Relaxed structures from a DFT study of Zr on Si's site at the coherent twin boundary on (111) in Si (Fd-3m)

They can include metastable forms, forms that only their symmetry keeps from distorting, and reference structures, such as a clean host or a free molecule. Many lattices were held, and may come from another functional. Learned potentials proposed many of the starting structures, and made any amorphous part.

A periodic cell with the fault and a point defect at one site (287 Si and 1 Zr atoms), relaxed in r2SCAN:
288
Lattice="11.54 -6.6626 0 0 13.3252 0 0 0 37.7229" pbc="T T T"
Si 3.847 0.02 0.055
Si 1.941 3.321 0.055
Si 5.752 3.321 0.056
Si 9.614 -3.33 2.325
Si 0 0 2.34
Si 7.693 0 2.34
Si 11.538 0.001 2.325
Si 9.618 3.332 2.324
Si 3.846 6.662 2.34
Si 7.695 6.664 2.325
Si 1.923 9.992 2.325
Si 5.77 9.991 2.324
Si 3.846 0.077 2.434
Si 1.991 3.292 2.434
Si 5.702 3.292 2.434
Si 7.693 -4.442 3.11
Si 11.538 -4.435 3.106
Si 5.765 -1.116 3.106
Si 9.618 -1.111 3.111
Si 7.696 2.228 3.106
Si 1.916 5.551 3.106
Si 5.777 5.551 3.106
Si 9.615 5.551 3.111
Si 0 8.884 3.11
Si 3.846 8.885 3.111
Si 1.928 12.209 3.106
Si 3.847 2.221 3.506
Si 11.425 -4.426 5.449
Si 5.814 -1.218 5.449
Si 7.808 2.237 5.449
Si 1.852 5.644 5.449
Si 5.841 5.643 5.449
Si 1.879 12.107 5.449
Si 7.693 -4.442 5.461
Si 9.617 -1.111 5.465
Si 9.616 5.552 5.465
Si -0.001 8.883 5.461
Si 3.846 8.885 5.465
Si 1.652 0.954 6.194
Si 6.039 0.955 6.192
Si 3.847 4.754 6.194
Si 7.732 -2.262 6.258
Si 11.533 -2.216 6.256
Si 9.671 1.097 6.258
Si 7.701 4.446 6.256
Si 11.501 4.401 6.258
Si 1.907 7.828 6.258
Si 5.785 7.827 6.258
Si 9.562 7.76 6.258
Si 3.847 11.097 6.256
Zr 3.846 2.22 6.37
Si 7.697 -2.229 8.607
Si 11.533 -2.217 8.603
Si 1.889 1.091 8.569
Si 5.804 1.09 8.568
Si 9.625 1.111 8.607
Si 7.699 4.445 8.603
Si 11.536 4.434 8.607
Si 3.846 4.481 8.569
Si 1.918 7.78 8.607
Si 5.775 7.78 8.607
Si 9.607 7.774 8.607
Si 3.846 11.097 8.603
Si 5.771 -3.329 9.404
Si 9.618 -3.334 9.403
Si 3.847 0.003 9.355
Si 7.71 -0.01 9.402
Si 1.926 3.33 9.355
Si 5.767 3.329 9.354
Si 9.615 3.329 9.404
Si 0.003 6.662 9.404
Si 3.847 6.683 9.403
Si 7.69 6.663 9.404
Si 11.523 6.653 9.403
Si 1.921 9.996 9.403
Si 3.846 0.006 11.745
Si 1.929 3.328 11.745
Si 5.764 3.328 11.745
Si 5.77 -3.33 11.776
Si 9.618 -3.333 11.775
Si 7.697 -0.003 11.775
Si 9.615 3.329 11.775
Si 0.002 6.662 11.776
Si 3.846 6.667 11.775
Si 7.691 6.662 11.775
Si 11.535 6.66 11.775
Si 1.922 9.995 11.775
Si 1.924 1.111 12.546
Si 5.768 1.111 12.546
Si 3.846 4.439 12.546
Si 3.846 -2.214 12.552
Si 7.694 -2.223 12.564
Si 9.618 1.109 12.564
Si 0.006 4.438 12.552
Si 7.686 4.438 12.551
Si 11.538 4.44 12.564
Si 1.922 7.775 12.565
Si 5.77 7.775 12.565
Si 9.614 7.772 12.564
Si 3.847 -2.216 14.908
Si 7.694 -2.222 14.917
Si 1.925 1.111 14.904
Si 5.768 1.111 14.904
Si 9.617 1.109 14.917
Si 0.005 4.438 14.908
Si 3.847 4.439 14.904
Si 7.688 4.438 14.908
Si 1.923 7.773 14.917
Si 5.77 7.773 14.917
Si 9.616 7.772 14.917
Si -0.001 11.103 14.917
Si 7.693 -4.442 15.703
Si 1.923 -1.109 15.696
Si 5.77 -1.109 15.696
Si 9.62 -1.113 15.697
Si 0.002 2.219 15.696
Si 3.846 2.22 15.695
Si 7.691 2.219 15.696
Si 9.613 5.549 15.697
Si 1.925 5.55 15.696
Si 5.768 5.55 15.696
Si 0 8.883 15.703
Si 3.846 8.887 15.697
Si 7.693 -4.442 18.058
Si 1.923 -1.109 18.054
Si 5.77 -1.109 18.054
Si 9.619 -1.112 18.054
Si 0.001 2.22 18.054
Si 3.847 2.22 18.053
Si 7.692 2.22 18.054
Si 1.925 5.551 18.054
Si 5.769 5.551 18.054
Si 9.614 5.55 18.054
Si 0 8.883 18.058
Si 3.847 8.885 18.054
Si 5.77 -3.33 18.842
Si 9.618 -3.333 18.841
Si 3.846 0 18.841
Si 7.694 -0.001 18.84
Si 1.924 3.33 18.841
Si 5.769 3.33 18.841
Si 9.615 3.33 18.842
Si 0.001 6.661 18.842
Si 3.846 6.663 18.84
Si 7.692 6.661 18.841
Si 11.539 6.661 18.84
Si 1.923 9.995 18.841
Si 5.77 -3.331 21.198
Si 9.617 -3.332 21.198
Si 3.847 0 21.198
Si 7.694 -0.001 21.197
Si 1.924 3.331 21.198
Si 5.77 3.331 21.198
Si 9.616 3.33 21.198
Si 0.001 6.661 21.198
Si 3.847 6.663 21.197
Si 7.693 6.661 21.198
Si 1.923 9.994 21.198
Si -0.001 13.324 21.197
Si 3.846 -2.221 21.985
Si 7.694 -2.222 21.984
Si 1.923 1.11 21.984
Si 5.77 1.109 21.984
Si 9.617 1.109 21.984
Si 0 4.441 21.985
Si 3.846 4.442 21.984
Si 7.692 4.441 21.985
Si 1.923 7.773 21.984
Si 5.77 7.773 21.984
Si 9.616 7.772 21.984
Si -0.001 11.104 21.984
Si 9.617 -5.553 24.341
Si 3.847 -2.221 24.342
Si 7.694 -2.221 24.341
Si 1.923 1.11 24.34
Si 5.77 1.11 24.34
Si 9.617 1.11 24.341
Si 0 4.441 24.342
Si 3.847 4.442 24.34
Si 7.693 4.441 24.342
Si 1.923 7.773 24.341
Si 5.77 7.773 24.341
Si 0 11.104 24.341
Si 7.693 -4.442 25.127
Si 1.923 -1.111 25.127
Si 5.77 -1.111 25.127
Si 9.617 -1.111 25.127
Si 0 2.22 25.127
Si 3.847 2.22 25.125
Si 7.693 2.22 25.127
Si 1.924 5.552 25.127
Si 5.769 5.552 25.127
Si 9.616 5.551 25.127
Si 0 8.883 25.127
Si 3.847 8.883 25.127
Si 7.694 -4.442 27.482
Si 1.923 -1.11 27.482
Si 5.771 -1.11 27.482
Si 9.617 -1.111 27.482
Si 0.001 2.219 27.482
Si 3.847 2.22 27.48
Si 7.693 2.22 27.482
Si 1.925 5.552 27.482
Si 5.769 5.552 27.482
Si 9.617 5.552 27.482
Si 0 8.883 27.482
Si 3.847 8.884 27.482
Si 5.77 -3.331 28.271
Si 9.618 -3.332 28.271
Si 3.847 0 28.27
Si 7.694 -0.001 28.273
Si 1.924 3.33 28.27
Si 5.77 3.331 28.27
Si 9.616 3.33 28.271
Si 0.001 6.662 28.271
Si 3.847 6.663 28.273
Si 7.693 6.662 28.271
Si 1.924 9.994 28.271
Si -0.001 13.324 28.274
Si 5.77 -3.329 30.647
Si 9.619 -3.333 30.647
Si 3.847 0.001 30.645
Si 1.925 3.33 30.645
Si 5.769 3.33 30.645
Si 9.615 3.33 30.647
Si 0.002 6.661 30.647
Si 7.691 6.661 30.647
Si 1.923 9.996 30.647
Si 7.695 -0.002 30.65
Si 3.847 6.664 30.65
Si 11.538 6.661 30.65
Si 7.694 -4.442 31.432
Si 1.925 -1.108 31.437
Si 5.769 -1.108 31.437
Si 9.621 -1.113 31.438
Si 0.003 2.22 31.437
Si 3.847 2.22 31.436
Si 7.691 2.22 31.437
Si 1.925 5.55 31.437
Si 5.769 5.55 31.437
Si 9.613 5.549 31.438
Si 0 8.883 31.432
Si 3.847 8.888 31.438
Si 7.693 -4.442 33.786
Si 1.925 -1.105 33.792
Si 5.768 -1.105 33.792
Si 9.624 -1.115 33.794
Si 0.005 2.219 33.792
Si 3.847 2.221 33.792
Si 7.688 2.219 33.792
Si 1.927 5.548 33.792
Si 5.766 5.548 33.792
Si 9.609 5.547 33.794
Si 0 8.883 33.786
Si 3.847 8.892 33.794
Si 9.618 -5.553 34.567
Si 3.847 -2.21 34.588
Si 7.693 -2.22 34.567
Si 1.928 1.113 34.587
Si 5.766 1.113 34.587
Si 9.615 1.11 34.567
Si 0.01 4.436 34.588
Si 3.847 4.437 34.587
Si 7.684 4.436 34.588
Si 1.925 7.772 34.567
Si 5.769 7.772 34.567
Si 0 11.106 34.567
Si 9.619 -5.553 36.92
Si 7.692 -2.218 36.92
Si 1.933 1.116 36.948
Si 5.76 1.116 36.948
Si 9.613 1.11 36.92
Si 3.847 4.43 36.948
Si 1.925 7.771 36.92
Si 5.768 7.77 36.92
Si 0.001 11.107 36.92
Si 3.846 -2.198 36.95
Si 0.02 4.43 36.95
Si 7.673 4.43 36.95
Si 9.616 -3.33 37.698
Si 0.003 0.002 37.708
Si 7.69 0.002 37.708
Si 11.538 0 37.698
Si 9.618 3.333 37.698
Si 3.847 6.659 37.708
Si 7.695 6.662 37.698
Si 1.924 9.992 37.698
Si 5.769 9.992 37.698

A periodic cell with the fault and a point defect at one site (287 Si and 1 Zr atoms), relaxed in r2SCAN:
288
Lattice="11.54 -6.6626 0 0 13.3252 0 0 0 37.7229" pbc="T T T"
Si 3.818 -0.103 2.25
Si 1.819 3.359 2.25
Si 9.586 -3.35 2.338
Si 7.673 -0.018 2.338
Si 11.511 -0.009 2.335
Si 5.705 3.294 2.319
Si 3.82 6.655 2.338
Si 11.523 6.653 2.338
Si 1.891 9.977 2.338
Si 5.748 9.974 2.335
Si 9.574 3.321 2.351
Si 7.663 6.631 2.351
Si 3.68 2.126 2.849
Si 11.51 -4.45 3.13
Si 5.757 -1.13 3.118
Si 9.597 -1.127 3.128
Si 7.643 2.196 3.143
Si 11.506 2.212 3.128
Si 5.723 5.522 3.144
Si 9.6 5.543 3.13
Si 1.899 5.551 3.118
Si 3.822 8.876 3.128
Si 7.668 8.859 3.128
Si 1.901 12.193 3.13
Zr 4.574 2.641 5.175
Si 7.753 -4.472 5.484
Si 5.805 -1.22 5.474
Si 9.621 -1.108 5.484
Si 1.974 -0.998 5.484
Si 0.123 2.209 5.484
Si 7.691 2.183 5.518
Si 1.846 5.637 5.474
Si 5.736 5.569 5.518
Si 9.617 5.552 5.484
Si 3.851 8.886 5.484
Si 0.003 8.95 5.484
Si 2.241 1.294 6.135
Si 9.696 -5.554 6.256
Si 7.732 -2.268 6.27
Si 11.535 -2.228 6.267
Si 9.648 1.12 6.278
Si 7.677 4.432 6.279
Si 1.902 7.831 6.27
Si 5.794 7.795 6.278
Si 3.838 11.104 6.267
Si 0.038 11.174 6.256
Si 5.909 0.88 6.438
Si 3.717 4.678 6.438
Si 1.998 1.153 8.517
Si 9.658 -5.545 8.61
Si 3.868 -2.21 8.623
Si 7.718 -2.213 8.628
Si 9.642 1.127 8.635
Si 0.02 4.454 8.623
Si 7.71 4.451 8.632
Si 1.943 7.79 8.628
Si 5.797 7.786 8.635
Si 0.027 11.136 8.61
Si 5.826 1.087 8.736
Si 3.855 4.501 8.736
Si 5.794 -3.316 9.415
Si 9.641 -3.326 9.41
Si 0.073 0.042 9.369
Si 3.856 0.01 9.421
Si 1.937 3.333 9.421
Si 5.792 3.344 9.424
Si 9.647 3.354 9.407
Si 0.026 6.675 9.415
Si 7.728 6.677 9.407
Si 1.94 10.012 9.41
Si 7.754 -0.007 9.473
Si 3.871 6.718 9.473
Si 5.792 -3.316 11.791
Si 9.638 -3.324 11.785
Si 0.037 0.02 11.756
Si 3.864 0.009 11.792
Si 7.736 0.001 11.831
Si 1.941 3.34 11.792
Si 5.791 3.343 11.798
Si 9.64 3.346 11.784
Si 0.025 6.673 11.791
Si 3.87 6.698 11.831
Si 7.719 6.674 11.784
Si 1.941 10.008 11.785
Si 9.648 -5.546 12.564
Si 3.865 -2.211 12.577
Si 7.719 -2.221 12.592
Si 1.946 1.122 12.582
Si 5.794 1.116 12.578
Si 9.652 1.128 12.59
Si 0.018 4.451 12.577
Si 3.864 4.459 12.578
Si 7.716 4.454 12.576
Si 1.936 7.794 12.592
Si 5.804 7.793 12.59
Si 0.022 11.127 12.564
Si 9.638 -5.546 14.921
Si 3.863 -2.213 14.93
Si 7.712 -2.218 14.941
Si 1.94 1.119 14.932
Si 5.786 1.118 14.93
Si 9.64 1.124 14.94
Si 0.015 4.45 14.93
Si 3.862 4.451 14.93
Si 7.711 4.451 14.929
Si 1.936 7.786 14.94
Si 5.795 7.785 14.94
Si 0.017 11.118 14.921
Si 7.718 -4.437 15.721
Si 1.939 -1.102 15.712
Si 5.786 -1.104 15.713
Si 9.633 -1.101 15.715
Si 0.016 2.229 15.712
Si 3.862 2.229 15.714
Si 7.709 2.23 15.713
Si 1.938 5.561 15.713
Si 5.786 5.56 15.713
Si 9.634 5.561 15.711
Si 0.017 8.901 15.721
Si 3.864 8.892 15.715
Si 7.708 -4.439 18.073
Si 1.933 -1.106 18.067
Si 5.78 -1.106 18.067
Si 9.628 -1.105 18.069
Si 0.01 2.226 18.067
Si 3.857 2.226 18.067
Si 7.703 2.226 18.067
Si 1.933 5.557 18.067
Si 5.781 5.556 18.067
Si 9.627 5.557 18.066
Si 0.011 8.893 18.073
Si 3.858 8.889 18.069
Si 5.781 -3.328 18.851
Si 9.628 -3.326 18.854
Si 0.009 0.004 18.851
Si 3.855 0.004 18.85
Si 7.702 0.005 18.851
Si 1.932 3.335 18.85
Si 5.779 3.335 18.851
Si 9.625 3.337 18.853
Si 0.01 6.669 18.851
Si 3.856 6.666 18.85
Si 7.703 6.665 18.853
Si 1.934 10 18.854
Si 5.774 -3.331 21.205
Si 9.62 -3.33 21.207
Si 0.003 0.001 21.205
Si 3.849 0.001 21.205
Si 7.696 0.001 21.205
Si 1.926 3.332 21.204
Si 5.773 3.332 21.205
Si 9.619 3.333 21.206
Si 0.003 6.664 21.205
Si 3.85 6.663 21.205
Si 7.697 6.663 21.206
Si 1.927 9.995 21.207
Si 9.619 -5.552 21.989
Si 3.849 -2.22 21.989
Si 7.695 -2.22 21.989
Si 1.925 1.111 21.988
Si 5.771 1.111 21.988
Si 9.618 1.111 21.988
Si 0.002 4.442 21.989
Si 3.848 4.442 21.988
Si 7.695 4.442 21.99
Si 1.925 7.773 21.989
Si 5.772 7.773 21.988
Si 0.002 11.105 21.989
Si 7.689 -2.224 24.343
Si 11.535 -2.224 24.342
Si 1.919 1.107 24.342
Si 5.765 1.107 24.342
Si 9.612 1.107 24.342
Si 3.842 4.438 24.342
Si 7.689 4.439 24.342
Si 11.536 4.439 24.343
Si 1.919 7.77 24.343
Si 5.766 7.77 24.342
Si 9.612 7.77 24.343
Si 3.842 11.101 24.342
Si 11.535 -4.445 25.125
Si 5.764 -1.114 25.125
Si 9.611 -1.114 25.125
Si 3.841 2.217 25.126
Si 7.688 2.218 25.125
Si 11.534 2.217 25.125
Si 1.917 5.548 25.125
Si 5.765 5.548 25.125
Si 9.611 5.549 25.125
Si 3.841 8.88 25.125
Si 7.688 8.88 25.125
Si 1.918 12.211 25.125
Si 11.529 -4.448 27.477
Si 5.757 -1.118 27.476
Si 9.605 -1.117 27.477
Si 3.835 2.214 27.478
Si 7.682 2.215 27.476
Si 11.529 2.214 27.477
Si 1.911 5.544 27.476
Si 5.76 5.545 27.476
Si 9.606 5.545 27.477
Si 3.836 8.876 27.477
Si 7.682 8.876 27.477
Si 1.912 12.208 27.477
Si 9.604 -3.339 28.264
Si 3.834 -0.008 28.265
Si 7.679 -0.006 28.259
Si 11.528 -0.007 28.264
Si 1.911 3.323 28.265
Si 5.758 3.324 28.264
Si 9.605 3.324 28.264
Si 3.835 6.653 28.259
Si 7.682 6.655 28.264
Si 11.528 6.655 28.263
Si 1.911 9.986 28.264
Si 5.758 9.986 28.264
Si 9.596 -3.341 30.636
Si 3.826 -0.012 30.639
Si 7.67 -0.008 30.63
Si 11.52 -0.01 30.637
Si 1.903 3.319 30.639
Si 5.751 3.32 30.637
Si 9.598 3.321 30.638
Si 3.828 6.647 30.63
Si 7.675 6.652 30.638
Si 11.52 6.651 30.636
Si 1.904 9.981 30.636
Si 5.751 9.982 30.637
Si 11.518 -4.454 31.424
Si 5.751 -1.122 31.422
Si 9.591 -1.117 31.414
Si 3.827 2.21 31.425
Si 7.674 2.21 31.422
Si 11.521 2.21 31.426
Si 1.904 5.541 31.422
Si 5.751 5.541 31.422
Si 9.598 5.541 31.426
Si 3.828 8.865 31.414
Si 7.674 8.872 31.426
Si 1.901 12.202 31.424
Si 11.511 -4.456 33.776
Si 5.745 -1.126 33.774
Si 9.581 -1.116 33.762
Si 3.822 2.207 33.778
Si 7.67 2.208 33.774
Si 11.516 2.207 33.779
Si 1.897 5.539 33.774
Si 5.747 5.539 33.774
Si 9.593 5.539 33.779
Si 3.823 8.856 33.762
Si 7.669 8.87 33.779
Si 1.896 12.198 33.776
Si 11.5 -2.227 34.534
Si 3.821 11.073 34.534
Si 7.667 -2.234 34.561
Si 1.896 1.095 34.557
Si 5.747 1.097 34.557
Si 9.591 1.099 34.561
Si 3.823 4.43 34.557
Si 7.668 4.428 34.559
Si 11.513 4.426 34.568
Si 1.899 7.758 34.561
Si 5.747 7.757 34.561
Si 9.59 7.758 34.568
Si 7.664 -2.237 36.917
Si 11.483 -2.221 36.877
Si 1.892 1.093 36.909
Si 5.743 1.085 36.911
Si 9.588 1.099 36.917
Si 3.811 4.432 36.911
Si 7.663 4.425 36.915
Si 11.509 4.425 36.925
Si 1.894 7.757 36.917
Si 5.745 7.754 36.917
Si 9.586 7.755 36.925
Si 3.818 11.055 36.878
Si 3.819 -0.059 37.64
Si 1.858 3.338 37.64
Si 9.586 -3.346 37.703
Si 7.669 -0.015 37.704
Si 11.509 -0.012 37.699
Si 5.736 3.312 37.688
Si 9.581 3.316 37.713
Si 3.82 6.65 37.704
Si 7.661 6.641 37.713
Si 11.512 6.647 37.706
Si 1.895 9.976 37.703
Si 5.743 9.974 37.699

A periodic cell with the fault and a point defect at one site (287 Si and 1 Zr atoms), relaxed in r2SCAN:
288
Lattice="11.54 -6.6626 0 0 13.3252 0 0 0 37.7229" pbc="T T T"
Si 5.767 -3.331 2.332
Si 9.613 -3.331 2.332
Si 3.843 -0.038 2.288
Si 7.694 -0.001 2.335
Si 11.537 0.001 2.332
Si 9.614 3.332 2.332
Si 1.887 3.352 2.287
Si 5.8 3.351 2.288
Si 3.844 6.668 2.335
Si 7.69 6.664 2.332
Si 11.533 6.661 2.334
Si 1.919 9.994 2.332
Si 3.843 2.222 2.866
Si 7.69 -4.441 3.12
Si 11.534 -4.444 3.119
Si 5.772 -1.111 3.12
Si 9.617 -1.112 3.123
Si 7.693 2.219 3.12
Si 11.537 2.222 3.12
Si 1.922 5.558 3.119
Si 5.766 5.558 3.12
Si 9.611 5.551 3.123
Si 3.844 8.889 3.123
Si 1.916 12.214 3.119
Si 7.691 -4.441 5.477
Si 11.484 -4.438 5.478
Si 5.791 -1.158 5.479
Si 9.615 -1.111 5.48
Zr 3.842 2.223 5.473
Si 7.744 2.225 5.479
Si 11.537 2.221 5.477
Si 1.891 5.598 5.479
Si 5.798 5.598 5.479
Si 9.613 5.552 5.48
Si 3.844 8.886 5.481
Si 1.897 12.167 5.478
Si 7.711 -2.244 6.268
Si 11.535 -2.219 6.273
Si 9.644 1.105 6.268
Si 7.694 4.444 6.273
Si 11.517 4.419 6.268
Si 1.91 7.804 6.268
Si 5.778 7.804 6.268
Si 9.584 7.768 6.268
Si 3.844 11.103 6.273
Si 1.721 0.995 6.353
Si 5.965 0.998 6.352
Si 3.845 4.674 6.353
Si 7.692 -2.221 8.626
Si 11.534 -2.219 8.627
Si 9.615 1.11 8.626
Si 7.695 4.445 8.628
Si 11.536 4.442 8.626
Si 1.921 7.774 8.626
Si 5.767 7.775 8.626
Si 9.614 7.772 8.626
Si 3.844 11.1 8.627
Si 1.895 1.095 8.674
Si 5.794 1.096 8.674
Si 3.845 4.473 8.675
Si 5.77 -3.331 9.416
Si 9.613 -3.333 9.416
Si 3.844 -0.005 9.416
Si 11.539 0.003 9.416
Si 1.916 3.335 9.416
Si 5.773 3.335 9.416
Si 9.616 3.33 9.416
Si 7.69 6.666 9.416
Si 1.918 9.994 9.416
Si 7.711 -0.011 9.453
Si 3.844 6.687 9.454
Si 11.518 6.652 9.454
Si 5.77 -3.329 11.792
Si 9.617 -3.334 11.792
Si 3.845 -0.002 11.791
Si 7.706 -0.008 11.817
Si 1.921 3.332 11.791
Si 5.77 3.332 11.791
Si 9.614 3.329 11.792
Si 0.001 6.663 11.792
Si 3.844 6.679 11.817
Si 7.689 6.664 11.792
Si 11.525 6.655 11.817
Si 1.919 9.996 11.792
Si 7.694 -2.229 12.589
Si 11.538 -2.221 12.579
Si 1.919 1.108 12.578
Si 5.772 1.108 12.578
Si 9.623 1.112 12.589
Si 3.845 4.445 12.578
Si 7.692 4.443 12.579
Si 11.535 4.435 12.59
Si 1.916 7.78 12.59
Si 5.772 7.779 12.59
Si 9.607 7.774 12.589
Si 3.844 11.104 12.579
Si 9.612 -5.55 14.94
Si 3.846 -2.221 14.932
Si 7.693 -2.225 14.939
Si 1.923 1.111 14.931
Si 5.769 1.111 14.931
Si 9.62 1.112 14.94
Si -0.001 4.442 14.932
Si 3.846 4.442 14.931
Si 7.693 4.442 14.932
Si 11.539 4.438 14.94
Si 1.919 7.776 14.94
Si 5.772 7.776 14.94
Si 7.692 -4.442 15.728
Si 1.923 -1.11 15.715
Si 5.769 -1.111 15.715
Si 9.616 -1.111 15.717
Si -0.001 2.221 15.715
Si 3.846 2.221 15.715
Si 7.692 2.221 15.715
Si 11.539 2.221 15.728
Si 1.923 5.552 15.715
Si 5.769 5.552 15.715
Si 9.615 5.552 15.717
Si 3.845 8.884 15.717
Si 7.693 -4.441 18.078
Si 1.924 -1.11 18.069
Si 5.77 -1.11 18.069
Si 9.617 -1.11 18.071
Si 0.001 2.221 18.069
Si 3.847 2.221 18.069
Si 7.693 2.221 18.069
Si 1.923 5.552 18.069
Si 5.77 5.552 18.069
Si 9.616 5.552 18.071
Si 0 8.884 18.078
Si 3.847 8.884 18.071
Si 5.769 -3.33 18.855
Si 9.618 -3.331 18.855
Si 0 0 18.852
Si 3.847 0 18.852
Si 7.693 0 18.852
Si 1.924 3.331 18.852
Si 5.77 3.331 18.853
Si 9.615 3.332 18.855
Si 0 6.662 18.855
Si 3.847 6.663 18.852
Si 7.693 6.662 18.855
Si 1.924 9.995 18.855
Si 5.77 -3.33 21.208
Si 9.618 -3.331 21.208
Si 0.001 0 21.206
Si 3.847 0.001 21.206
Si 7.694 0 21.206
Si 1.924 3.332 21.206
Si 5.77 3.332 21.207
Si 9.616 3.332 21.208
Si 0.001 6.662 21.208
Si 3.847 6.663 21.206
Si 7.694 6.662 21.208
Si 1.924 9.995 21.208
Si 9.617 -5.552 21.99
Si 3.847 -2.22 21.991
Si 7.694 -2.22 21.99
Si 1.924 1.111 21.989
Si 5.77 1.111 21.989
Si 9.617 1.111 21.99
Si 0.001 4.442 21.991
Si 3.847 4.442 21.989
Si 7.693 4.442 21.991
Si 1.924 7.773 21.99
Si 5.77 7.773 21.99
Si 0 11.105 21.99
Si 9.617 -5.552 24.343
Si 3.847 -2.22 24.343
Si 7.693 -2.22 24.343
Si 1.923 1.111 24.343
Si 5.77 1.111 24.343
Si 9.616 1.111 24.343
Si 0 4.442 24.343
Si 3.847 4.442 24.343
Si 7.693 4.442 24.343
Si 1.923 7.773 24.343
Si 5.77 7.773 24.343
Si 0 11.105 24.343
Si 7.693 -4.441 25.125
Si 1.923 -1.11 25.125
Si 5.769 -1.11 25.125
Si 9.617 -1.11 25.126
Si 0 2.221 25.125
Si 3.846 2.221 25.125
Si 7.693 2.221 25.125
Si 1.923 5.552 25.125
Si 5.77 5.552 25.125
Si 9.616 5.552 25.126
Si 0 8.884 25.125
Si 3.846 8.884 25.126
Si 7.693 -4.442 27.477
Si 1.924 -1.11 27.476
Si 5.769 -1.11 27.476
Si 9.616 -1.11 27.477
Si 0 2.222 27.476
Si 3.846 2.221 27.477
Si 7.693 2.222 27.477
Si 1.922 5.552 27.476
Si 5.77 5.552 27.477
Si 9.616 5.552 27.477
Si 0 8.884 27.477
Si 3.846 8.884 27.477
Si 5.77 -3.331 28.263
Si 9.616 -3.332 28.263
Si 0 0.001 28.26
Si 3.846 0 28.264
Si 7.692 0.001 28.26
Si 1.923 3.331 28.264
Si 5.769 3.331 28.264
Si 9.616 3.331 28.264
Si 0 6.663 28.264
Si 3.846 6.662 28.26
Si 7.693 6.663 28.264
Si 1.923 9.994 28.263
Si 5.769 -3.332 30.636
Si 9.615 -3.331 30.636
Si 0.001 0.001 30.631
Si 3.845 0 30.637
Si 7.69 0.001 30.631
Si 11.538 0.001 30.636
Si 1.922 3.331 30.637
Si 5.768 3.331 30.637
Si 9.616 3.331 30.636
Si 3.845 6.66 30.631
Si 7.692 6.663 30.636
Si 1.922 9.993 30.636
Si 7.692 -4.442 31.424
Si 11.538 -4.442 31.421
Si 1.922 -1.11 31.421
Si 5.769 -1.11 31.421
Si 9.612 -1.108 31.417
Si 3.845 2.221 31.425
Si 7.692 2.22 31.422
Si 1.923 5.553 31.422
Si 5.768 5.553 31.422
Si 9.619 5.555 31.417
Si -0.001 8.884 31.424
Si 3.846 8.879 31.417
Si 7.691 -4.441 33.777
Si 11.537 -4.441 33.773
Si 5.768 -1.111 33.773
Si 9.607 -1.106 33.766
Si 3.844 2.221 33.778
Si 7.692 2.221 33.773
Si 11.538 2.221 33.777
Si 1.92 5.553 33.773
Si 5.768 5.553 33.773
Si 9.621 5.557 33.766
Si 3.844 8.875 33.766
Si 1.921 12.214 33.773
Si 11.529 -2.215 34.541
Si 7.7 4.447 34.541
Si 3.844 11.094 34.541
Si 9.615 -5.551 34.559
Si 7.69 -2.22 34.559
Si 1.92 1.11 34.559
Si 5.769 1.11 34.559
Si 9.614 1.112 34.559
Si 3.844 4.443 34.559
Si 11.539 4.443 34.559
Si 1.921 7.772 34.559
Si 5.768 7.772 34.559
Si 9.614 -5.55 36.915
Si 7.688 -2.22 36.914
Si 11.52 -2.21 36.888
Si 1.919 1.11 36.914
Si 5.769 1.11 36.914
Si 9.613 1.113 36.915
Si 3.844 4.444 36.914
Si 11.539 4.442 36.915
Si 7.707 4.452 36.889
Si 1.919 7.772 36.915
Si 5.768 7.772 36.915
Si 3.843 11.085 36.888
Si 9.612 -3.329 37.697
Si 3.844 -0.028 37.666
Si 7.691 0 37.701
Si 11.535 0.001 37.697
Si 1.896 3.346 37.666
Si 5.791 3.346 37.666
Si 9.615 3.334 37.697
Si 3.844 6.664 37.701
Si 7.693 6.664 37.697
Si 11.537 6.663 37.701
Si 1.921 9.992 37.697
Si 5.766 9.992 37.697
